Crystal record: Ca2Pd3As4 (P4mm)

This crystal was built from Ca2Ni3As4 (P4mm; itself a constructed crystal) by replacing Ni by Pd.

How was it computed?
Structure relaxed by PBEsol in the program VASP. Also run on that structure: the hybrid HSE06 (VASP). Relaxed separately: the machine-learned potential MACE-MPA-0.

Computing times, on virtual CPUs of a shared Intel Xeon server
Method | k-points | One run
PBEsol (VASP) | 7×7×3 | not given
r2SCAN (GPAW) | 7×7×3 | 7.9 min on 6 CPUs
HSE06 (VASP) | 8×8×4 | not given
MACE-MPA-0 | n/a | under 1 s on 1 CPU
PBEsol+DMFT (w2dynamics) | 8×8×4 | not given
One run is the wall time to compute the 9-atom cell from scratch, at fixed geometry with those k-points, plus any analysis of its bands, orbitals and charges, which differs between methods. HSE06 (VASP) takes its exact exchange from every second k-point along each axis. DMFT's k-points and times are for primitive cells, which can have fewer atoms, and one run covers its bands and all the iterations of its loop.

A machine-learned potential finds that this structure, once disturbed, distorts and gains at least 10 meV per atom. HSE06 tends to make a metal's bands too wide and its moments too large, so a GGA is often nearer to measurement. The density of states is a broadened average over interpolated bands, and can be 20% or more from the value at the Fermi level itself.

What does the calculation predict?
Property | Method and value
Formation energy (eV/atom) | PBEsol gives −0.726, MACE-MPA-0 gives −0.703
Volume per atom (Å³) | PBEsol gives 19.29, MACE-MPA-0 gives 20.26
Density of states at E_F (states/eV per atom) | PBEsol gives 0.46, HSE06 gives 0.31

It has no band gap in PBEsol, and the states at the Fermi level are mainly Pd d and As p. It has none in HSE06 either. Dynamical mean-field theory (PBEsol+DMFT in w2dynamics; U = 5.1 eV and J = 0.7 eV on Pd d; a static U of 2 eV on As p) describes the paramagnet at 600 K. Such results depend on U and J, and some true Mott insulators stay metals. The paramagnet is a Fermi liquid. It has a mass enhancement of 1.0 and no large unscreened d moment.

What is known of its stability?
At 0 K, MACE-MPA-0 finds it unstable, with imaginary vibration at the zone centre (down to 94i cm⁻¹).

Where are the atoms?
The crystal is tetragonal (P4mm). Its primitive cell in JSON:
{"lattice_angstrom": [[4.2162, 0.0, 0.0], [0.0, 4.2162, 0.0], [0.0, 0.0, 9.7643]], "species": ["Ca", "Ca", "Pd", "Pd", "Pd", "As", "As", "As", "As"], "fractional": [[0.0, 0.0, 0.9985], [0.5, 0.5, 0.4921], [0.0, 0.0, 0.3638], [0.5, 0.0, 0.7509], [0.0, 0.5, 0.7509], [0.0, 0.0, 0.6128], [0.5, 0.5, 0.8968], [0.5, 0.0, 0.2277], [0.0, 0.5, 0.2277]]}